Relaxed structures: P4mm PbTiO3(100) on P63/mmc MoS2(0001)

5 cells of PbTiO3(100) on 9 of MoS2(0001), with [011] along [1-100]; the film is strained by +2.3% and −4.6% in the plane and +0.9% along its normal. The learned potential PET-MAD placed the film on the substrate, for up to three pairs of terminations. DFT then relaxed up to 6 Å on each side of the interface, with the rest of the substrate held and the rest of the film rigid, and the same atoms of each slab alone.

The interface (36 Mo, 75 O, 25 Pb, 72 S and 25 Ti atoms), relaxed in r2SCAN+rVV10:
233
Lattice="0 5.4989 0 -14.2865 -2.7494 0 0 0 56" pbc="T T F"
S -12.7 -1.832 7.031
S -9.526 -1.832 7.031
S -11.113 0.918 7.031
S -7.938 0.918 7.031
S -4.763 0.918 7.031
S -1.589 0.918 7.031
S -6.351 3.667 7.031
S -3.176 3.667 7.031
S -0.001 3.667 7.031
Mo -11.114 -0.916 8.586
Mo -7.939 -0.916 8.586
Mo -4.764 -0.916 8.586
Mo -12.701 1.833 8.586
Mo -9.527 1.833 8.586
Mo -6.352 1.833 8.586
Mo -3.177 1.833 8.586
Mo -0.002 1.833 8.586
Mo -1.59 4.583 8.586
S -12.701 -1.831 10.142
S -9.526 -1.831 10.142
S -11.114 0.918 10.142
S -7.939 0.918 10.142
S -4.764 0.918 10.142
S -1.589 0.918 10.142
S -6.352 3.668 10.142
S -3.177 3.668 10.142
S -0.002 3.668 10.142
S -11.112 -0.916 13.192
S -7.937 -0.916 13.192
S -4.762 -0.916 13.192
S -12.699 1.833 13.192
S -9.524 1.833 13.192
S -6.349 1.833 13.192
S -3.175 1.833 13.192
S 0 1.833 13.192
S -1.587 4.582 13.192
Mo -12.699 -1.833 14.747
Mo -9.524 -1.833 14.747
Mo -11.112 0.916 14.747
Mo -7.937 0.916 14.747
Mo -4.762 0.916 14.747
Mo -1.587 0.916 14.747
Mo -6.349 3.666 14.747
Mo -3.175 3.666 14.747
Mo 0 3.666 14.747
S -11.112 -0.916 16.303
S -7.937 -0.916 16.303
S -4.762 -0.916 16.303
S -12.699 1.833 16.303
S -9.524 1.833 16.303
S -6.349 1.833 16.303
S -3.175 1.833 16.303
S 0 1.833 16.303
S -1.587 4.582 16.303
S -12.699 -1.833 19.393
S -9.524 -1.833 19.393
S -11.112 0.916 19.393
S -7.937 0.916 19.393
S -4.762 0.916 19.393
S -1.587 0.916 19.393
S -6.349 3.666 19.393
S -3.175 3.666 19.393
S 0 3.666 19.393
Mo -11.112 -0.916 20.948
Mo -7.937 -0.916 20.948
Mo -4.762 -0.916 20.948
Mo -12.699 1.833 20.948
Mo -9.524 1.833 20.948
Mo -6.349 1.833 20.948
Mo -3.175 1.833 20.948
Mo 0 1.833 20.948
Mo -1.587 4.582 20.948
S -12.699 -1.833 22.504
S -9.524 -1.833 22.504
S -11.112 0.916 22.504
S -7.937 0.916 22.504
S -4.762 0.916 22.504
S -1.587 0.916 22.504
S -6.349 3.666 22.504
S -3.175 3.666 22.504
S 0 3.666 22.504
S -14.281 -0.916 25.578
S -11.092 -0.921 25.557
S -7.927 -0.908 25.583
S -12.698 1.828 25.557
S -9.512 1.835 25.578
S -6.349 1.829 25.567
S -3.156 1.829 25.568
S -4.751 4.579 25.554
S -1.578 4.591 25.584
Mo -12.676 -1.839 27.11
Mo -9.518 -1.832 27.132
Mo -14.274 0.919 27.131
Mo -11.113 0.912 27.111
Mo -7.93 0.92 27.142
Mo -4.752 0.909 27.11
Mo -1.578 0.919 27.145
Mo -6.328 3.666 27.118
Mo -3.175 3.665 27.12
S -14.241 -0.916 28.675
S -11.098 -0.913 28.671
S -7.907 -0.923 28.686
S -12.693 1.836 28.672
S -9.55 1.833 28.684
S -6.328 1.839 28.666
S -3.181 1.839 28.67
S -4.751 4.582 28.678
S -1.594 4.575 28.692
O -6.092 0.447 31.429
O -11.809 0.453 31.402
O -8.957 0.455 31.445
O -3.246 0.456 31.418
O -0.387 0.45 31.449
O -11.81 3.208 31.399
O -8.957 3.205 31.448
O -6.093 3.216 31.434
O -3.246 3.208 31.426
Ti -13.484 -0.916 31.53
Ti -7.761 -0.917 31.524
Ti -10.613 1.834 31.527
Ti -4.903 1.833 31.546
O -0.388 3.211 31.454
Ti -2.048 4.585 31.521
Pb -10.695 -0.913 33.223
Pb -4.987 -0.915 33.241
Pb -2.116 1.838 33.246
Pb -13.559 1.835 33.252
Pb -7.839 1.834 33.258
O -13.226 -0.92 33.358
O -7.511 -0.918 33.367
O -10.394 1.829 33.355
O -4.667 1.829 33.361
O -1.812 4.582 33.364
O -11.821 0.438 35.34
O -6.105 0.439 35.339
O -0.389 0.439 35.33
O -8.967 0.469 35.323
O -3.253 0.47 35.331
O -11.825 3.217 35.334
O -8.963 3.185 35.329
O -6.107 3.217 35.332
O -3.248 3.186 35.334
O -0.392 3.216 35.321
Ti -13.492 -0.914 35.356
Ti -7.783 -0.914 35.351
Ti -10.642 1.836 35.358
Ti -4.924 1.835 35.364
Ti -2.07 4.586 35.352
O -13.215 -0.927 37.287
Pb -10.776 -0.895 37.286
O -7.5 -0.927 37.287
Pb -5.061 -0.895 37.286
O -10.358 1.822 37.287
O -4.643 1.822 37.287
Pb -13.633 1.854 37.286
Pb -7.919 1.854 37.286
Pb -2.204 1.854 37.286
O -1.786 4.572 37.287
Ti -13.482 -0.901 39.251
Ti -7.768 -0.901 39.251
O -11.803 0.407 39.251
O -6.089 0.407 39.251
O -0.374 0.407 39.251
O -8.964 0.463 39.252
O -3.249 0.463 39.252
Ti -10.625 1.849 39.251
Ti -4.911 1.849 39.251
O -11.821 3.213 39.252
O -8.946 3.157 39.251
O -6.107 3.213 39.252
O -3.231 3.157 39.251
O -0.392 3.213 39.252
Ti -2.053 4.598 39.251
O -13.215 -0.927 41.218
Pb -10.776 -0.895 41.218
O -7.5 -0.927 41.218
Pb -5.061 -0.895 41.218
O -10.358 1.822 41.218
O -4.643 1.822 41.218
Pb -13.633 1.854 41.218
Pb -7.919 1.854 41.218
Pb -2.204 1.854 41.218
O -1.786 4.572 41.218
Ti -13.482 -0.901 43.182
Ti -7.768 -0.901 43.182
O -11.803 0.407 43.182
O -6.089 0.407 43.182
O -0.374 0.407 43.182
O -8.964 0.463 43.184
O -3.249 0.463 43.184
Ti -10.625 1.849 43.182
Ti -4.911 1.849 43.182
O -11.821 3.213 43.184
O -8.946 3.157 43.182
O -6.107 3.213 43.184
O -3.231 3.157 43.182
O -0.392 3.213 43.184
Ti -2.053 4.598 43.182
O -13.204 -0.929 45.131
Pb -10.803 -0.892 45.105
O -7.489 -0.929 45.131
Pb -5.088 -0.892 45.105
O -10.347 1.82 45.131
O -4.632 1.82 45.131
Pb -13.66 1.857 45.105
Pb -7.945 1.857 45.105
Pb -2.231 1.857 45.105
O -1.775 4.569 45.131
O -11.799 -2.246 47.138
O -11.794 0.399 47.13
O -6.08 0.399 47.13
O -0.365 0.399 47.13
O -8.941 0.503 47.138
O -3.227 0.503 47.138
O -8.937 3.149 47.13
O -3.223 3.148 47.13
O -6.084 3.253 47.138
O -0.369 3.253 47.138
Ti -13.489 -0.914 47.155
Ti -7.774 -0.914 47.155
Ti -10.631 1.835 47.155
Ti -4.917 1.835 47.155
Ti -2.059 4.585 47.155
O -13.21 -0.919 49.014
Pb -10.956 -0.915 48.985
O -7.495 -0.919 49.014
Pb -5.241 -0.915 48.985
Pb -13.813 1.834 48.985
O -10.353 1.83 49.014
Pb -8.098 1.834 48.985
O -4.638 1.83 49.014
Pb -2.384 1.834 48.985
O -1.781 4.58 49.014

The strained slab of P4mm PbTiO3(100) alone (75 O, 25 Pb and 25 Ti atoms), relaxed in r2SCAN+rVV10:
125
Lattice="0 5.4989 0 -14.2865 -2.7494 0 0 0 30.72" pbc="T T F"
O -11.802 0.447 6.56
O -8.944 0.457 6.559
O -6.087 0.456 6.564
O -3.231 0.463 6.56
O -0.372 0.452 6.562
O -11.802 3.204 6.561
O -8.945 3.199 6.563
O -6.088 3.211 6.558
O -3.229 3.206 6.563
O -0.373 3.209 6.562
Ti -13.465 -0.914 6.693
Ti -7.751 -0.92 6.693
Ti -10.608 1.829 6.693
Ti -4.893 1.835 6.693
Ti -2.036 4.587 6.693
Pb -10.685 -0.917 8.37
Pb -4.971 -0.912 8.37
Pb -13.543 1.839 8.372
Pb -7.828 1.831 8.369
Pb -2.113 1.841 8.369
O -13.238 -0.92 8.511
O -7.524 -0.92 8.511
O -10.382 1.826 8.511
O -4.667 1.833 8.511
O -1.81 4.582 8.511
Ti -13.494 -0.913 10.516
Ti -7.779 -0.914 10.516
O -11.815 0.436 10.49
O -6.101 0.439 10.489
O -0.386 0.438 10.49
O -8.962 0.467 10.484
O -3.248 0.469 10.484
Ti -10.637 1.835 10.516
Ti -4.922 1.837 10.516
O -11.819 3.216 10.482
O -8.959 3.187 10.489
O -6.105 3.218 10.484
O -3.244 3.189 10.49
O -0.39 3.217 10.483
Ti -2.065 4.587 10.516
O -13.211 -0.927 12.441
Pb -10.772 -0.895 12.44
O -7.496 -0.926 12.441
Pb -5.057 -0.895 12.44
O -10.353 1.823 12.441
O -4.639 1.823 12.441
Pb -13.629 1.855 12.44
Pb -7.914 1.855 12.44
Pb -2.2 1.855 12.44
O -1.781 4.572 12.441
Ti -13.478 -0.9 14.405
Ti -7.764 -0.9 14.405
O -11.799 0.408 14.405
O -6.084 0.408 14.405
O -0.37 0.408 14.405
O -8.96 0.464 14.406
O -3.245 0.464 14.406
Ti -10.621 1.849 14.405
Ti -4.906 1.849 14.405
O -11.817 3.213 14.406
O -8.941 3.158 14.405
O -6.102 3.213 14.406
O -3.227 3.158 14.405
O -0.388 3.213 14.406
Ti -2.049 4.599 14.405
O -13.211 -0.927 16.372
Pb -10.772 -0.895 16.372
O -7.496 -0.926 16.372
Pb -5.057 -0.895 16.372
O -10.353 1.823 16.372
O -4.639 1.823 16.372
Pb -13.629 1.855 16.372
Pb -7.914 1.855 16.372
Pb -2.2 1.855 16.372
O -1.781 4.572 16.372
Ti -13.478 -0.9 18.337
Ti -7.764 -0.9 18.337
O -11.799 0.408 18.337
O -6.084 0.408 18.337
O -0.37 0.408 18.337
O -8.96 0.464 18.338
O -3.245 0.464 18.338
Ti -10.621 1.849 18.337
Ti -4.906 1.849 18.337
O -11.817 3.213 18.338
O -8.941 3.158 18.337
O -6.102 3.213 18.338
O -3.227 3.158 18.337
O -0.388 3.213 18.338
Ti -2.049 4.599 18.337
O -13.2 -0.929 20.285
Pb -10.798 -0.891 20.259
O -7.485 -0.929 20.285
Pb -5.084 -0.891 20.259
O -10.342 1.821 20.285
O -4.628 1.821 20.285
Pb -13.656 1.858 20.259
Pb -7.941 1.858 20.259
Pb -2.226 1.858 20.259
O -1.77 4.57 20.285
O -11.794 -2.245 22.292
Ti -13.484 -0.913 22.309
Ti -7.77 -0.913 22.309
O -11.79 0.4 22.284
O -6.076 0.4 22.284
O -0.361 0.4 22.284
O -8.937 0.504 22.292
O -3.222 0.504 22.292
Ti -10.627 1.836 22.309
Ti -4.912 1.836 22.309
O -8.933 3.149 22.284
O -3.218 3.149 22.284
O -6.08 3.253 22.292
O -0.365 3.253 22.292
Ti -2.055 4.585 22.309
Pb -10.951 -0.914 24.14
Pb -5.237 -0.914 24.14
Pb -13.809 1.835 24.14
Pb -8.094 1.835 24.14
Pb -2.38 1.835 24.14
O -13.206 -0.919 24.168
O -7.491 -0.919 24.168
O -10.348 1.831 24.168
O -4.634 1.831 24.168
O -1.776 4.58 24.168

The interface (36 Mo, 75 O, 25 Pb, 72 S and 25 Ti atoms), relaxed in r2SCAN+rVV10:
233
Lattice="0 5.4989 0 -14.2865 -2.7494 0 0 0 56" pbc="T T F"
S -12.7 -1.832 6.817
S -9.526 -1.832 6.817
S -11.113 0.918 6.817
S -7.938 0.918 6.817
S -4.763 0.918 6.817
S -1.589 0.918 6.817
S -6.351 3.667 6.817
S -3.176 3.667 6.817
S -0.001 3.667 6.817
Mo -11.114 -0.916 8.372
Mo -7.939 -0.916 8.372
Mo -4.764 -0.916 8.372
Mo -12.701 1.833 8.372
Mo -9.527 1.833 8.372
Mo -6.352 1.833 8.372
Mo -3.177 1.833 8.372
Mo -0.002 1.833 8.372
Mo -1.59 4.583 8.372
S -12.701 -1.831 9.928
S -9.526 -1.831 9.928
S -11.114 0.918 9.928
S -7.939 0.918 9.928
S -4.764 0.918 9.928
S -1.589 0.918 9.928
S -6.352 3.668 9.928
S -3.177 3.668 9.928
S -0.002 3.668 9.928
S -11.112 -0.916 12.978
S -7.937 -0.916 12.978
S -4.762 -0.916 12.978
S -12.699 1.833 12.978
S -9.524 1.833 12.978
S -6.349 1.833 12.978
S -3.175 1.833 12.978
S 0 1.833 12.978
S -1.587 4.582 12.978
Mo -12.699 -1.833 14.534
Mo -9.524 -1.833 14.534
Mo -11.112 0.916 14.534
Mo -7.937 0.916 14.534
Mo -4.762 0.916 14.534
Mo -1.587 0.916 14.534
Mo -6.349 3.666 14.534
Mo -3.175 3.666 14.534
Mo 0 3.666 14.534
S -11.112 -0.916 16.089
S -7.937 -0.916 16.089
S -4.762 -0.916 16.089
S -12.699 1.833 16.089
S -9.524 1.833 16.089
S -6.349 1.833 16.089
S -3.175 1.833 16.089
S 0 1.833 16.089
S -1.587 4.582 16.089
S -12.699 -1.833 19.179
S -9.524 -1.833 19.179
S -11.112 0.916 19.179
S -7.937 0.916 19.179
S -4.762 0.916 19.179
S -1.587 0.916 19.179
S -6.349 3.666 19.179
S -3.175 3.666 19.179
S 0 3.666 19.179
Mo -11.112 -0.916 20.735
Mo -7.937 -0.916 20.735
Mo -4.762 -0.916 20.735
Mo -12.699 1.833 20.735
Mo -9.524 1.833 20.735
Mo -6.349 1.833 20.735
Mo -3.175 1.833 20.735
Mo 0 1.833 20.735
Mo -1.587 4.582 20.735
S -12.699 -1.833 22.29
S -9.524 -1.833 22.29
S -11.112 0.916 22.29
S -7.937 0.916 22.29
S -4.762 0.916 22.29
S -1.587 0.916 22.29
S -6.349 3.666 22.29
S -3.175 3.666 22.29
S 0 3.666 22.29
S -11.116 -0.904 25.353
S -7.941 -0.906 25.355
S -4.765 -0.905 25.358
S -12.702 1.843 25.355
S -9.527 1.844 25.353
S -6.351 1.845 25.356
S -3.177 1.845 25.358
S -0.007 1.845 25.358
S -1.591 4.593 25.359
Mo -12.703 -1.821 26.909
Mo -9.531 -1.823 26.909
Mo -11.112 0.929 26.909
Mo -7.94 0.929 26.909
Mo -4.764 0.929 26.912
Mo -1.593 0.927 26.913
Mo -6.354 3.677 26.911
Mo -3.177 3.676 26.914
Mo -0.001 3.678 26.913
S -11.121 -0.902 28.462
S -7.946 -0.907 28.461
S -4.769 -0.901 28.461
S -12.695 1.85 28.465
S -9.525 1.843 28.466
S -6.35 1.845 28.47
S -3.18 1.843 28.473
S -0.003 1.841 28.468
S -1.589 4.59 28.467
O -12.939 -2.03 31.575
O -10.085 0.258 31.574
Pb -13.517 0.374 31.573
Pb -7.801 0.391 31.578
O -4.388 0.406 31.577
Pb -2.097 0.554 31.597
O -1.517 3.072 31.575
Pb -10.654 3.353 31.575
Pb -4.936 3.381 31.605
O -7.221 3.475 31.576
Ti -13.214 -2.27 33.435
Ti -10.363 0.503 33.435
Ti -4.653 0.528 33.436
O -11.643 1.813 33.377
O -8.784 1.92 33.382
O -5.895 1.885 33.412
Ti -7.51 3.248 33.437
Ti -1.779 3.249 33.431
O -2.979 4.616 33.444
O -0.184 4.64 33.397
O -11.439 -1.019 33.526
O -5.766 -0.956 33.517
O -8.589 -0.743 33.523
O -2.961 1.777 33.468
O -0.038 1.974 33.514
O -10.087 0.5 35.449
O -12.941 -2.279 35.45
Pb -13.374 0.503 35.473
Pb -7.656 0.506 35.478
O -4.371 0.477 35.457
Pb -1.951 0.516 35.471
O -7.235 3.236 35.451
O -1.513 3.231 35.454
Pb -10.51 3.274 35.479
Pb -4.801 3.299 35.474
Ti -13.216 -2.239 37.4
O -11.536 -0.93 37.4
O -8.697 -0.875 37.401
O -5.822 -0.93 37.4
Ti -10.358 0.511 37.4
Ti -4.644 0.511 37.4
O -8.679 1.819 37.4
O -2.964 1.819 37.4
O -11.554 1.875 37.401
O -5.84 1.875 37.401
O -0.125 1.875 37.401
Ti -7.501 3.26 37.4
Ti -1.786 3.26 37.4
O -2.982 4.624 37.401
O -0.107 4.568 37.4
O -12.948 -2.265 39.368
Pb -13.366 0.516 39.367
O -10.091 0.484 39.368
Pb -7.652 0.516 39.367
O -4.376 0.484 39.368
Pb -1.937 0.516 39.367
O -7.233 3.234 39.368
O -1.519 3.234 39.368
Pb -10.509 3.266 39.367
Pb -4.794 3.266 39.367
Ti -13.216 -2.239 41.332
O -11.536 -0.93 41.332
O -8.697 -0.875 41.333
O -5.822 -0.93 41.332
Ti -10.358 0.511 41.332
Ti -4.644 0.511 41.332
O -8.679 1.819 41.332
O -2.964 1.819 41.332
O -11.554 1.875 41.333
O -5.84 1.875 41.333
O -0.125 1.875 41.333
Ti -7.501 3.26 41.332
Ti -1.786 3.26 41.332
O -2.982 4.624 41.333
O -0.107 4.568 41.332
O -12.948 -2.265 43.299
Pb -13.366 0.516 43.299
O -10.091 0.484 43.299
Pb -7.652 0.516 43.299
O -4.376 0.484 43.299
Pb -1.937 0.516 43.299
O -7.233 3.234 43.299
O -1.519 3.234 43.299
Pb -10.509 3.266 43.299
Pb -4.794 3.266 43.299
Ti -13.225 -2.251 45.225
O -11.545 -0.908 45.245
O -8.694 -0.874 45.249
O -5.83 -0.908 45.245
Ti -10.368 0.499 45.225
Ti -4.654 0.499 45.225
O -8.688 1.842 45.245
O -2.973 1.842 45.245
O -11.551 1.876 45.249
O -5.837 1.876 45.249
O -0.122 1.876 45.249
Ti -7.511 3.248 45.225
Ti -1.796 3.248 45.225
O -2.98 4.625 45.249
O -0.116 4.591 45.245
O -12.972 -2.264 47.221
O -10.114 0.485 47.221
O -4.4 0.485 47.221
O -7.257 3.235 47.221
O -1.543 3.235 47.221
Pb -13.298 0.508 47.355
Pb -7.583 0.508 47.355
Pb -1.869 0.508 47.355
Pb -10.44 3.257 47.355
Pb -4.726 3.257 47.355
Ti -13.211 -2.251 49.043
Ti -10.354 0.498 49.043
Ti -4.639 0.499 49.043
Ti -7.496 3.248 49.043
Ti -1.782 3.248 49.043
O -11.545 -0.89 49.18
O -8.688 -0.885 49.186
O -5.83 -0.89 49.18
O -11.545 1.865 49.186
O -8.688 1.859 49.18
O -5.831 1.865 49.186
O -2.973 1.859 49.18
O -0.116 1.865 49.186
O -2.973 4.614 49.186
O -0.116 4.609 49.18

The strained slab of P4mm PbTiO3(100) alone (75 O, 25 Pb and 25 Ti atoms), relaxed in r2SCAN+rVV10:
125
Lattice="0 5.4989 0 -14.2865 -2.7494 0 0 0 30.72" pbc="T T F"
O -12.936 -2.018 6.559
O -10.081 0.258 6.558
Pb -13.521 0.379 6.551
Pb -7.812 0.39 6.556
O -4.384 0.415 6.558
Pb -2.105 0.546 6.574
O -1.506 3.046 6.56
Pb -10.665 3.354 6.554
Pb -4.95 3.415 6.58
O -7.224 3.487 6.558
O -11.641 1.811 8.348
Ti -13.214 -2.267 8.419
Ti -10.361 0.507 8.416
Ti -4.65 0.546 8.414
O -2.943 1.761 8.448
O -8.778 1.926 8.357
O -5.886 1.902 8.385
Ti -1.775 3.246 8.41
Ti -7.51 3.252 8.418
O -2.971 4.605 8.413
O -0.181 4.649 8.368
O -11.415 -1.029 8.507
O -5.749 -0.95 8.491
O -8.568 -0.725 8.504
O -0.011 1.993 8.501
O -12.931 -2.275 10.431
O -10.08 0.504 10.43
O -4.362 0.478 10.436
O -7.226 3.245 10.431
O -1.505 3.232 10.434
Pb -13.377 0.505 10.461
Pb -7.659 0.508 10.464
Pb -1.956 0.52 10.456
Pb -10.514 3.28 10.466
Pb -4.805 3.316 10.455
Ti -13.211 -2.232 12.383
O -11.532 -0.924 12.383
O -8.692 -0.868 12.384
O -5.817 -0.924 12.383
Ti -10.354 0.517 12.383
Ti -4.639 0.517 12.383
O -8.674 1.825 12.383
O -2.96 1.825 12.383
O -11.55 1.881 12.384
O -5.835 1.881 12.384
O -0.121 1.881 12.384
Ti -7.496 3.266 12.383
Ti -1.782 3.267 12.383
O -2.978 4.63 12.384
O -0.102 4.575 12.383
Pb -13.362 0.522 14.35
Pb -7.647 0.522 14.35
Pb -1.933 0.522 14.35
Pb -10.504 3.272 14.35
Pb -4.79 3.272 14.35
O -12.943 -2.259 14.35
O -10.086 0.491 14.35
O -4.372 0.491 14.35
O -7.229 3.24 14.35
O -1.514 3.24 14.35
Ti -13.211 -2.232 16.314
O -11.532 -0.924 16.314
O -8.692 -0.868 16.315
O -5.817 -0.924 16.314
Ti -10.354 0.517 16.314
Ti -4.639 0.517 16.314
O -8.674 1.825 16.314
O -2.96 1.825 16.314
O -11.55 1.881 16.315
O -5.835 1.881 16.315
O -0.121 1.881 16.315
Ti -7.496 3.266 16.314
Ti -1.782 3.267 16.314
O -2.978 4.63 16.315
O -0.102 4.575 16.314
O -12.943 -2.259 18.282
Pb -13.362 0.522 18.281
O -10.086 0.491 18.282
Pb -7.647 0.522 18.281
O -4.372 0.491 18.282
Pb -1.933 0.522 18.281
O -7.229 3.24 18.282
O -1.514 3.24 18.282
Pb -10.504 3.272 18.281
Pb -4.79 3.272 18.281
Ti -13.221 -2.244 20.207
O -11.54 -0.901 20.227
O -8.69 -0.867 20.231
O -5.826 -0.901 20.227
Ti -10.364 0.505 20.207
Ti -4.649 0.505 20.207
O -8.683 1.848 20.227
O -2.968 1.848 20.227
O -11.547 1.882 20.231
O -5.832 1.882 20.231
O -0.118 1.882 20.231
Ti -7.506 3.255 20.207
Ti -1.792 3.255 20.207
O -2.975 4.631 20.231
O -0.111 4.598 20.227
O -12.967 -2.258 22.203
O -10.11 0.492 22.203
O -4.395 0.492 22.203
O -7.253 3.241 22.203
O -1.538 3.241 22.203
Pb -13.293 0.514 22.337
Pb -7.579 0.514 22.337
Pb -1.864 0.514 22.337
Pb -10.436 3.264 22.337
Pb -4.721 3.264 22.337
Ti -13.206 -2.245 24.026
Ti -10.349 0.505 24.026
Ti -4.635 0.505 24.026
Ti -7.492 3.254 24.026
Ti -1.777 3.254 24.026
O -11.54 -0.884 24.162
O -8.683 -0.878 24.169
O -5.826 -0.884 24.162
O -11.541 1.871 24.169
O -8.683 1.866 24.162
O -5.826 1.871 24.169
O -2.968 1.866 24.162
O -0.111 1.871 24.169
O -2.969 4.62 24.169
O -0.111 4.615 24.162
